Relaxed structures from a DFT study of interstitial O near the interface of amorphous Al2O3 on amorphous InGa3Zn2O8

They can include metastable forms and reference structures, such as a clean host or a free molecule. Learned potentials proposed many of the starting structures, and made any amorphous part.

A periodic cell (Al52Ga30In10O159Zn20, charge -1, net moment 1 μB), relaxed in r2SCAN:
271
Lattice="11 0 0 0 11 0 0 0 25.3497" pbc="T T T"
Ga 8.291 3.916 0.203
O 0.301 10.033 0.305
In 2.519 3.95 0.484
O 7.857 9.29 0.509
Zn 3.475 0.698 0.605
O 5.576 7.253 0.753
Ga 5.511 5.31 0.991
Ga 3.397 7.414 1.032
Ga 9.607 9.174 0.968
Zn 8.038 0.947 1.072
O 5.678 3.272 1.215
O 8.965 5.405 1.205
O 3.649 5.538 1.189
O 1.498 7.73 1.174
In 10.99 6.208 1.251
O 2.963 2.298 1.648
O 8.93 2.767 1.628
Zn 10.905 2.73 1.712
O 3.216 10.167 1.74
Zn 1.325 10.171 1.99
O 6.435 0.5 2.096
O 0.724 4.416 2.322
O 9.863 7.814 2.336
O 9.147 10.64 2.28
O 0.665 1.116 2.538
Ga 5.869 2.145 2.629
O 5.938 5.533 2.842
Zn 8.309 6.413 2.763
O 3.919 7.87 2.812
O 7.279 7.968 3.228
Ga 2.415 1.864 3.347
Zn 8.648 3.658 3.305
In 7.3 10.012 3.297
Ga 5.611 7.306 3.386
Ga 3.825 9.858 3.445
Ga 10.252 0.373 3.584
O 4.492 2.533 3.846
O 0.379 9.791 3.754
O 7.16 2.511 3.947
Zn 4.661 4.539 3.86
O 0.899 6.688 3.865
Ga 10.684 8.056 3.976
Ga 1.198 4.785 4.077
O 2.895 0.332 4.214
O 8.673 5.238 4.324
Zn 2.733 7.144 4.296
O 5.44 9.773 4.319
O 9.85 2.012 4.446
O 1.697 2.968 4.609
O 3.047 5.241 4.695
O 8.655 10.756 4.91
O 2.977 8.874 5.08
O 5.201 7.226 5.219
Zn 1.665 10.296 5.216
Ga 8.148 1.598 5.259
Ga 5.332 2.432 5.519
O 5.777 4.247 5.637
O 9.987 8.018 5.661
O 0.457 4.739 5.849
Zn 10.527 3.038 5.996
Ga 4.666 8.862 5.961
O 6.524 1.141 6.103
In 7.689 5.017 6.192
Zn 4.703 5.84 6.399
In 2.374 3.87 6.511
O 8.574 2.933 6.598
Zn 10.662 6.349 6.61
In 9.048 9.592 6.672
O 0.526 10.329 6.725
O 3.937 2.419 6.751
O 4.503 10.436 6.99
O 7.022 9.167 7.181
Ga 6.272 10.831 7.423
O 0.866 2.502 7.47
O 9.09 5.76 7.486
O 1.234 7.077 7.515
Zn 1.47 0.655 7.731
O 6.237 5.983 7.661
O 3.55 5.102 7.763
O 4.176 8.039 7.813
Ga 0.785 8.778 7.802
O 8.741 0.276 8.069
Ga 4.371 1.927 8.45
O 10.04 8.938 8.513
In 7.958 2.263 8.56
O 6.06 1.2 8.719
Zn 2.81 6.72 8.702
Ga 3.814 9.768 8.661
In 6.133 7.815 8.768
O 3.084 0.723 8.874
O 1.989 9.492 8.943
Ga 5.389 4.837 8.966
Ga 0.326 2.747 9.248
O 7.065 4.032 9.228
Zn 8.707 5.159 9.253
O 9.614 3.253 9.573
O 5.471 9.732 9.598
O 0.199 0.876 9.716
O 4.437 3.301 9.659
Ga 9.546 10.92 9.749
O 1.567 3.971 9.854
Ga 9.458 7.94 9.947
O 4.832 6.312 9.986
O 7.733 7.359 9.994
Zn 1.862 0.018 10.346
O 10.003 6.254 10.391
Zn 6.274 0.245 10.566
O 8.184 1.013 10.568
O 2.05 6.924 10.617
Ga 3.041 3.365 10.839
O 9.771 9.498 11.015
In 0.686 5.411 11.2
O 3 9.809 11.302
O 2.429 1.742 11.483
In 9.153 2.595 11.691
Zn 7.862 6.304 11.735
Ga 4.465 6.357 11.785
Ga 2.204 8.291 11.868
O 5.318 1.039 12.064
O 10.992 3.534 12.088
O 3.551 4.668 12.059
O 8.215 4.463 12.162
O 6.106 6.889 12.439
Zn 3.669 0.185 12.486
O 10.294 1.044 12.824
Ga 1.065 1.545 12.772
Ga 9.873 9.126 12.864
O 3.512 7.481 12.956
O 8.54 7.829 12.98
O 0.652 8.348 12.988
O 0.673 5.663 13.3
Ga 6.202 1.862 13.411
O 1.981 0.055 13.475
O 8.046 2.112 13.629
Ga 6.785 8.236 13.553
O 6.007 3.67 13.696
Zn 4.129 4.121 13.775
Al 7.846 4.093 13.845
O 6.616 10.037 13.771
Al 0.184 4.074 13.861
O 1.411 2.791 14.024
Al 0.752 7.089 14.273
O 9.744 10.021 14.469
Ga 9.48 0.937 14.592
O 9.559 4.032 14.605
O 7.524 5.608 14.807
Al 3.796 7.514 14.787
O 4.245 5.715 15.003
O 5.552 1.36 15.128
O 5.811 7.623 15.1
O 3.469 9.316 15.066
Al 2.096 10.481 15.107
O 2.15 6.841 15.262
O 10.396 7.281 15.342
Al 6.525 10.844 15.307
O 3.353 3.444 15.522
Al 5.91 5.809 15.642
Al 8.833 6.491 15.709
Al 1.56 2.527 15.799
O 0.886 4.319 15.837
O 8.106 0.394 15.907
O 10.604 1.921 15.883
Al 2.584 5.16 15.851
O 2.39 0.966 16.01
Al 10.025 8.99 15.977
O 0.784 9.64 15.982
O 8.326 8.205 16.068
Al 4.861 2.71 16.176
Al 9.874 3.58 16.384
O 5.878 4.146 16.501
O 5.831 9.804 16.521
Al 4.169 9.351 16.717
Al 6.684 8.224 16.757
O 9.07 5.202 16.935
O 8.177 2.892 16.961
O 4.145 7.646 17.023
O 6.758 6.391 17.202
Al 7.404 4.449 17.379
Al 8.062 1.228 17.473
O 2.684 5.316 17.601
O 3.018 10.199 17.611
O 4.432 1.957 17.675
O 1.676 2.595 17.733
Al 1.273 9.621 17.705
Al 2.815 1.03 17.875
O 10.284 9.123 17.989
O 10.442 3.485 18.186
Al 2.974 6.988 18.152
O 1.504 7.962 18.198
O 6.656 0.622 18.34
Al 1.311 4.346 18.337
O 9.494 0.824 18.427
O 1.051 0.237 18.462
Al 0.05 1.813 18.478
O 7.029 8.571 18.478
O 0.238 5.737 18.572
Al 10.885 7.439 18.948
Al 9.588 5.072 18.978
Al 7.383 6.856 18.955
O 7.645 4.803 19.101
O 9.131 6.889 19.104
Al 5.264 1.562 19.23
Al 9.568 10.244 19.255
Al 6.526 10.071 19.433
O 4.871 9.346 19.624
O 3.491 0.91 19.663
O 3.547 6.821 19.793
O 6.092 2.924 20.138
O 1.978 4.244 20.063
O 6.073 6.455 20.089
O 0.605 1.875 20.189
O 8.132 10.164 20.244
Al 1.221 0.127 20.316
O 2.28 9.658 20.469
O 5.839 0.475 20.631
Al 6.254 4.713 20.552
O 10.687 10.223 20.563
O 9.905 4.71 20.705
O 0.343 7.476 20.665
Al 5.047 7.847 20.656
Al 3.928 10.44 20.672
Al 3.044 5.488 20.809
Al 1.384 3.017 21.23
O 4.477 4.617 21.361
Al 6.677 1.836 21.534
Al 1.908 8.114 21.506
O 6.418 8.649 21.546
Al 0.159 5.838 21.577
O 1.933 6.227 21.948
O 3.743 8.235 21.895
Al 7.75 9.645 21.913
O 8.331 2.39 22.038
O 1.296 0.281 22.081
O 7.288 4.928 22.057
O 2.786 2.458 22.215
Al 8.955 4.205 22.17
Al 10.828 10.046 22.336
O 0.516 3.939 22.428
O 4.08 10.911 22.468
Al 4.195 3.438 22.652
O 9.258 9.069 22.657
O 5.654 2.486 22.828
O 9.902 6.079 22.794
O 7.224 0.151 22.906
Al 2.653 0.82 22.975
O 0.974 8.799 23.009
O 10.29 0.566 23.213
O 5.093 6.452 23.381
Al 6.671 5.852 23.463
Al 4.329 7.977 23.521
Al 8.557 1.416 23.598
Al 9.358 7.521 23.572
Al 5.504 10.851 23.586
O 9.338 3.809 23.963
O 7.675 7.205 24.042
Al 0.095 3.938 24.111
O 5.531 9.183 24.161
O 4.057 3.583 24.403
O 2.058 0.584 24.575
O 2.998 8.132 24.663
Al 0.257 0.749 24.826
O 7.428 2.216 24.824
Al 5.656 2.654 24.785
Al 1.161 8.473 24.826
O 5.037 0.946 24.868
O 6.672 4.756 24.889
O 0.968 5.142 25.017
O 10.372 7.8 25
O 9.418 0.773 25.105
O 0.49 2.539 25.147
Al 6.689 8.245 25.155

A periodic cell (Al52Ga30In10O159Zn20, charge -2), relaxed in r2SCAN:
271
Lattice="11 0 0 0 11 0 0 0 25.3497" pbc="T T T"
Al 0.323 0.851 0.143
Ga 8.284 3.835 0.104
O 7.883 9.295 0.329
In 2.458 3.991 0.376
O 0.151 10.096 0.501
Zn 3.446 0.788 0.681
O 5.578 7.169 0.686
Zn 8.154 0.933 0.939
Ga 9.598 9.174 0.912
Ga 5.527 5.213 0.984
Ga 3.509 7.31 1.012
O 5.7 3.24 1.209
O 8.97 5.391 1.202
O 1.577 7.693 1.177
O 3.67 5.444 1.253
In 10.943 6.283 1.361
Zn 10.745 3.108 1.644
O 3.003 2.413 1.687
O 8.794 2.825 1.653
Zn 1.478 9.562 1.746
O 3.279 10.183 1.73
O 0.44 1.318 1.93
O 6.456 0.494 2.058
O 9.06 10.642 2.258
O 0.736 4.595 2.38
O 9.848 7.86 2.38
Ga 5.954 2.125 2.606
Zn 8.296 6.481 2.728
O 5.993 5.54 2.827
O 3.945 7.866 2.786
O 7.241 8.035 3.135
Ga 10.419 0.453 3.194
Zn 8.461 3.809 3.242
In 7.285 10.078 3.345
Ga 2.721 2.072 3.424
Ga 5.619 7.318 3.371
Ga 3.822 9.952 3.449
O 0.442 9.877 3.611
O 4.587 2.588 3.87
Zn 4.687 4.609 3.857
O 0.928 6.815 3.947
O 7.182 2.497 4.005
Ga 10.692 8.179 3.998
Ga 1.234 4.903 4.12
O 2.85 0.431 4.162
O 8.666 5.317 4.317
Zn 2.782 7.221 4.307
O 10.002 1.813 4.409
O 5.415 9.872 4.355
O 1.725 3.034 4.598
O 3.084 5.299 4.711
O 2.969 8.984 5.048
O 8.486 10.69 5.005
Zn 1.607 10.401 5.147
Ga 8.278 1.549 5.227
O 5.179 7.3 5.199
Ga 5.482 2.526 5.539
O 5.849 4.347 5.615
O 10.025 8.069 5.682
Zn 10.671 2.967 5.871
O 0.491 4.759 5.866
Ga 4.647 8.937 5.959
O 6.64 1.272 6.226
In 7.765 5.042 6.222
Zn 4.754 5.914 6.408
O 8.723 2.943 6.515
In 2.424 3.901 6.539
Zn 10.706 6.382 6.614
O 4.042 2.495 6.744
In 9.054 9.611 6.705
O 0.542 10.351 6.704
O 4.534 10.499 7.01
O 7.035 9.198 7.26
Ga 6.309 10.873 7.416
O 0.936 2.506 7.458
O 9.136 5.815 7.509
O 1.285 7.104 7.511
O 6.266 6.051 7.67
Zn 1.494 0.639 7.759
O 3.601 5.146 7.767
O 4.182 8.092 7.804
Ga 0.812 8.803 7.778
O 8.801 0.297 8.097
Ga 4.425 1.955 8.45
In 8.001 2.266 8.476
O 10.076 8.93 8.511
Zn 2.844 6.759 8.722
Ga 3.839 9.815 8.68
O 6.094 1.198 8.764
In 6.14 7.856 8.805
O 3.123 0.774 8.89
Ga 5.401 4.87 8.946
O 2.001 9.568 8.91
O 7.087 4.037 9.099
Ga 0.342 2.768 9.223
Zn 8.739 5.164 9.264
O 9.625 3.258 9.548
O 0.225 0.902 9.716
O 4.462 3.331 9.665
O 5.45 9.73 9.668
Ga 9.569 10.95 9.79
O 1.584 3.979 9.855
Ga 9.483 7.943 9.946
O 4.839 6.331 9.994
O 7.758 7.36 10.003
Zn 1.892 0.064 10.365
O 10.035 6.26 10.391
Zn 6.294 0.259 10.587
O 8.203 1.022 10.592
O 2.07 6.944 10.632
Ga 3.058 3.366 10.844
O 9.788 9.503 11.02
In 0.71 5.416 11.218
O 2.986 9.818 11.312
O 2.438 1.753 11.511
In 9.159 2.602 11.695
Zn 7.855 6.323 11.75
Ga 4.453 6.375 11.8
Ga 2.201 8.303 11.902
O 5.318 1.036 12.081
O 10.976 3.56 12.091
O 8.193 4.468 12.148
O 3.545 4.68 12.064
O 6.097 6.906 12.444
Zn 3.689 0.159 12.523
O 10.302 1.043 12.829
Ga 1.078 1.525 12.806
Ga 9.864 9.13 12.875
O 3.507 7.494 12.987
O 8.525 7.841 12.983
O 0.64 8.348 13.001
O 0.679 5.665 13.317
Ga 6.2 1.852 13.434
O 2.002 0.046 13.506
O 8.046 2.113 13.63
Ga 6.772 8.236 13.587
O 5.999 3.664 13.686
Zn 4.125 4.125 13.785
Al 7.831 4.099 13.84
O 6.594 10.039 13.794
Al 0.167 4.078 13.872
O 1.396 2.798 14.031
Al 0.742 7.092 14.292
O 9.718 10.02 14.477
Ga 9.458 0.935 14.606
O 9.539 4.045 14.608
O 7.502 5.611 14.803
Al 3.793 7.526 14.842
O 4.231 5.713 15.014
O 5.533 1.353 15.138
O 5.799 7.616 15.121
O 3.482 9.328 15.105
Al 2.104 10.479 15.151
O 2.136 6.842 15.281
O 10.372 7.275 15.342
Al 6.505 10.835 15.341
O 3.336 3.443 15.523
Al 5.896 5.806 15.659
Al 8.814 6.478 15.72
Al 1.523 2.525 15.813
O 8.085 0.394 15.924
O 10.582 1.933 15.859
O 0.871 4.315 15.852
Al 2.571 5.154 15.855
O 2.356 0.978 16.032
Al 10.002 8.986 15.992
O 0.767 9.638 15.982
O 8.302 8.191 16.075
Al 4.833 2.698 16.19
Al 9.831 3.56 16.401
O 5.859 4.133 16.499
O 5.826 9.784 16.55
Al 6.682 8.214 16.808
Al 4.165 9.354 16.786
O 9.039 5.183 16.938
O 8.151 2.874 16.968
O 4.108 7.633 17.011
O 6.735 6.371 17.223
Al 7.38 4.43 17.39
Al 8.019 1.209 17.514
O 2.657 5.309 17.604
O 2.964 10.204 17.604
O 4.393 1.951 17.678
Al 1.226 9.63 17.72
O 1.63 2.587 17.758
Al 2.773 1.027 17.92
O 10.24 9.106 17.939
Al 2.938 6.985 18.15
O 10.402 3.463 18.221
O 1.473 7.967 18.203
Al 1.274 4.34 18.323
O 6.622 0.616 18.372
O 9.498 0.818 18.401
O 1.019 0.225 18.522
Al 0.031 1.796 18.536
O 0.192 5.717 18.541
O 7.006 8.526 18.532
Al 9.56 5.051 19.015
Al 7.365 6.822 19.004
Al 10.863 7.421 18.952
O 7.621 4.772 19.112
O 9.114 6.863 19.131
Al 5.246 1.514 19.22
Al 9.553 10.234 19.23
O 4.769 9.322 19.564
O 3.445 0.931 19.661
Al 6.496 9.941 19.651
O 3.538 6.797 19.771
O 1.922 4.244 20.057
O 6.056 6.414 20.137
O 6.088 2.842 20.164
O 8.147 10.306 20.218
O 0.549 1.832 20.268
Al 1.114 0.064 20.441
O 10.707 9.989 20.486
O 5.675 0.41 20.645
Al 6.209 4.634 20.556
O 0.423 7.349 20.627
Al 5.059 7.861 20.62
O 2.267 9.689 20.562
Al 3.91 10.475 20.689
O 9.851 4.706 20.771
Al 3.06 5.457 20.781
Al 1.369 3.004 21.246
O 4.432 4.509 21.319
O 6.49 8.843 21.319
Al 1.946 8.075 21.482
Al 6.591 1.692 21.602
Al 0.253 5.763 21.552
O 3.79 8.225 21.867
Al 7.955 9.779 21.949
O 8.272 2.287 22.024
O 7.288 4.849 22.016
O 2.034 6.212 21.97
Al 8.853 3.973 22.098
O 2.705 2.353 22.23
O 0.992 0.193 22.261
Al 10.682 9.807 22.322
O 0.613 4.027 22.411
O 9.232 8.554 22.365
Al 4.115 3.357 22.64
O 3.883 10.885 22.553
O 9.323 10.871 22.688
O 5.605 2.492 22.839
O 6.934 0.185 22.864
O 10.301 6.049 23.016
O 0.971 8.587 22.996
Al 2.406 0.755 23.07
O 5.162 6.378 23.223
Al 6.694 5.731 23.434
Al 8.553 1.206 23.526
Al 4.36 7.855 23.461
Al 9.363 7.373 23.602
Al 5.343 10.795 23.606
O 9.29 3.971 23.88
Al 0.018 4.531 23.989
O 7.69 7.047 24.077
O 5.495 9.096 24.122
O 4.032 3.59 24.388
Al 1.219 7.636 24.566
O 3.049 7.799 24.602
O 1.944 0.831 24.744
Al 5.652 2.606 24.745
O 7.429 2.125 24.774
O 4.978 0.923 24.898
O 9.697 1.138 24.921
O 6.639 4.654 24.856
O 1.067 5.748 24.884
O 10.338 7.77 25.041
Al 6.701 8.187 25.092
O 0.569 3.244 25.189

A periodic cell (Al52Ga30In10O159Zn20, charge -2), relaxed in r2SCAN:
271
Lattice="11 0 0 0 11 0 0 0 25.3497" pbc="T T T"
O 9.735 1.317 0.144
Ga 8.27 3.972 0.265
O 0.267 10.032 0.285
O 7.883 9.325 0.409
In 2.498 3.912 0.456
Zn 3.491 0.702 0.618
O 5.561 7.248 0.706
Ga 5.484 5.287 0.964
Ga 3.422 7.414 1.007
Ga 9.605 9.177 0.95
Zn 8.092 0.981 1.091
O 8.968 5.529 1.109
O 5.719 3.27 1.206
O 3.624 5.53 1.177
O 1.514 7.834 1.198
In 0.018 6.229 1.256
Zn 10.745 2.668 1.539
O 3.048 2.303 1.667
O 3.254 10.16 1.746
O 8.772 2.952 1.788
Zn 1.37 9.881 1.926
O 6.468 0.508 2.108
O 0.675 4.373 2.27
O 9.871 7.825 2.328
O 9.141 10.585 2.311
O 0.675 1.148 2.453
Ga 5.877 2.143 2.628
Zn 8.317 6.459 2.705
O 5.926 5.52 2.819
O 3.922 7.856 2.806
O 7.244 7.99 3.151
Ga 2.333 1.825 3.282
In 7.293 10.028 3.336
Zn 8.48 3.786 3.419
Ga 5.605 7.285 3.382
Ga 10.329 0.364 3.491
Ga 3.83 9.879 3.458
O 0.415 9.767 3.722
Zn 4.639 4.521 3.83
O 0.889 6.666 3.804
O 4.526 2.539 3.859
O 7.134 2.475 4.042
Ga 1.178 4.746 4.019
Ga 10.682 8.046 3.976
O 2.881 0.342 4.213
Zn 2.718 7.134 4.266
O 8.629 5.366 4.371
O 5.429 9.793 4.353
O 9.9 1.876 4.509
O 1.696 2.951 4.58
O 3.034 5.233 4.669
O 8.578 10.684 4.963
O 2.967 8.857 5.078
O 5.218 7.232 5.22
Zn 1.661 10.295 5.207
Ga 8.197 1.541 5.291
Ga 5.419 2.457 5.5
O 5.803 4.287 5.633
O 10.023 8.005 5.67
O 0.459 4.724 5.812
Zn 10.57 2.999 5.97
Ga 4.651 8.854 5.965
O 6.572 1.174 6.2
In 7.693 5.048 6.251
Zn 4.712 5.841 6.391
In 2.407 3.851 6.457
O 8.617 2.946 6.59
Zn 10.678 6.319 6.604
O 3.997 2.433 6.735
In 9.044 9.56 6.689
O 0.535 10.31 6.724
O 4.508 10.425 7.004
O 7.026 9.152 7.24
Ga 6.274 10.817 7.44
O 0.897 2.498 7.466
O 9.108 5.788 7.527
O 1.244 7.056 7.518
Zn 1.472 0.641 7.726
O 3.559 5.09 7.75
O 6.231 5.999 7.679
O 4.167 8.032 7.82
Ga 0.794 8.758 7.794
O 8.765 0.266 8.086
Ga 4.381 1.919 8.435
In 7.956 2.243 8.531
O 10.05 8.906 8.507
Zn 2.815 6.701 8.702
Ga 3.81 9.76 8.671
O 6.057 1.172 8.759
In 6.121 7.812 8.8
O 3.085 0.722 8.866
O 1.984 9.488 8.945
Ga 5.377 4.826 8.956
Ga 0.332 2.743 9.236
O 7.062 4.017 9.183
Zn 8.721 5.128 9.274
O 9.615 3.236 9.567
O 5.444 9.709 9.64
O 0.203 0.876 9.719
O 4.435 3.289 9.658
Ga 9.549 10.924 9.771
O 1.567 3.961 9.864
Ga 9.458 7.925 9.942
O 4.824 6.293 9.996
O 7.73 7.364 10.017
Zn 1.867 0.018 10.344
O 9.996 6.243 10.415
Zn 6.267 0.234 10.583
O 8.184 1.004 10.585
O 2.052 6.913 10.623
Ga 3.042 3.348 10.843
O 9.777 9.486 11.015
In 0.687 5.399 11.207
O 2.988 9.802 11.31
O 2.432 1.724 11.49
In 9.159 2.582 11.693
Zn 7.866 6.3 11.743
Ga 4.46 6.345 11.797
Ga 2.202 8.279 11.876
O 5.313 1.023 12.085
O 10.986 3.531 12.095
O 3.552 4.652 12.065
O 8.204 4.449 12.151
O 6.104 6.882 12.442
Zn 3.669 0.161 12.506
O 10.299 1.025 12.821
Ga 1.071 1.516 12.783
Ga 9.873 9.116 12.866
O 3.513 7.476 12.967
O 8.537 7.822 12.988
O 0.648 8.337 12.99
O 0.677 5.656 13.301
Ga 6.205 1.844 13.428
O 1.986 0.034 13.497
O 8.05 2.097 13.63
Ga 6.781 8.226 13.562
O 6.011 3.655 13.692
Zn 4.133 4.101 13.781
Al 7.846 4.083 13.839
O 6.615 10.028 13.781
Al 0.195 4.065 13.871
O 1.426 2.777 14.013
Al 0.752 7.08 14.276
O 9.743 10.009 14.471
Ga 9.479 0.924 14.595
O 9.557 4.023 14.595
O 7.523 5.599 14.799
Al 3.8 7.513 14.811
O 4.244 5.705 14.998
O 5.553 1.346 15.144
O 5.815 7.609 15.106
O 3.483 9.313 15.086
Al 2.11 10.472 15.138
O 2.148 6.835 15.264
O 10.395 7.273 15.345
Al 6.525 10.828 15.324
O 3.358 3.433 15.525
Al 5.91 5.795 15.641
Al 8.831 6.482 15.709
Al 1.564 2.524 15.794
O 0.889 4.315 15.796
Al 2.582 5.15 15.84
O 8.108 0.38 15.912
O 10.608 1.918 15.862
O 2.399 0.971 16.014
Al 10.026 8.985 15.986
O 0.78 9.636 15.995
O 8.329 8.196 16.076
Al 4.856 2.692 16.196
Al 9.86 3.561 16.375
O 5.876 4.131 16.496
O 5.837 9.78 16.531
Al 6.693 8.207 16.773
Al 4.176 9.34 16.756
O 8.17 2.874 16.947
O 9.068 5.186 16.923
O 4.128 7.625 17.005
O 6.758 6.369 17.198
Al 7.402 4.432 17.375
Al 8.049 1.212 17.485
O 2.675 5.302 17.587
O 2.998 10.199 17.598
O 4.433 1.951 17.702
O 1.673 2.602 17.723
Al 1.261 9.619 17.726
Al 2.808 1.03 17.891
O 10.283 9.124 18.004
Al 2.958 6.971 18.141
O 10.437 3.481 18.17
O 1.495 7.95 18.197
O 6.654 0.599 18.347
O 9.502 0.833 18.413
Al 1.321 4.337 18.356
O 1.044 0.245 18.459
Al 0.049 1.815 18.481
O 7.019 8.531 18.494
O 0.243 5.726 18.574
Al 9.589 5.057 18.965
Al 7.375 6.821 18.969
Al 10.874 7.43 18.95
O 7.648 4.774 19.093
O 9.126 6.867 19.081
Al 5.29 1.539 19.253
Al 9.582 10.27 19.269
O 4.806 9.316 19.544
Al 6.505 9.995 19.507
O 3.436 0.909 19.674
O 3.561 6.786 19.764
O 2.004 4.238 20.064
O 6.066 6.403 20.092
O 0.61 1.903 20.177
O 6.144 2.855 20.195
O 8.144 10.214 20.234
Al 1.249 0.148 20.327
O 2.265 9.65 20.454
O 5.767 0.413 20.611
Al 6.263 4.652 20.567
Al 5.019 7.822 20.587
O 10.697 10.265 20.575
O 9.898 4.718 20.693
O 0.315 7.468 20.667
Al 3.929 10.43 20.659
Al 3.061 5.483 20.82
Al 1.418 3.003 21.239
O 4.488 4.589 21.359
O 6.435 8.692 21.353
Al 1.877 8.147 21.497
Al 6.743 1.697 21.641
Al 0.167 5.825 21.569
O 1.94 6.257 21.929
O 3.747 8.232 21.857
Al 7.746 9.668 21.899
O 1.301 0.35 22.076
O 8.386 2.4 22.091
O 7.306 4.922 22.059
O 2.808 2.47 22.246
Al 8.963 4.194 22.15
O 0.552 4 22.386
Al 10.8 10.166 22.366
O 4.055 10.891 22.469
O 9.248 9.06 22.626
Al 4.232 3.424 22.669
O 7.095 0.127 22.787
O 9.916 6.03 22.829
O 5.683 2.472 22.85
Al 2.653 0.818 22.986
O 0.957 8.852 22.985
O 10.208 0.543 23.337
O 5.094 6.439 23.33
Al 6.674 5.851 23.445
Al 9.367 7.524 23.547
Al 4.31 7.952 23.486
Al 5.485 10.832 23.566
Al 8.909 1.75 23.786
O 9.411 3.704 23.985
O 7.67 7.215 23.995
Al 0.173 4.066 24.078
O 5.522 9.15 24.11
O 4.107 3.59 24.419
O 2.087 0.524 24.593
O 2.975 8.088 24.629
Al 0.304 0.781 24.849
O 7.481 2.217 24.843
Al 5.696 2.612 24.776
Al 1.142 8.486 24.775
O 5.059 0.917 24.877
O 6.691 4.777 24.88
O 0.771 2.686 25.038
O 1.008 5.29 24.991
O 10.386 7.794 24.977
Al 6.693 8.251 25.12
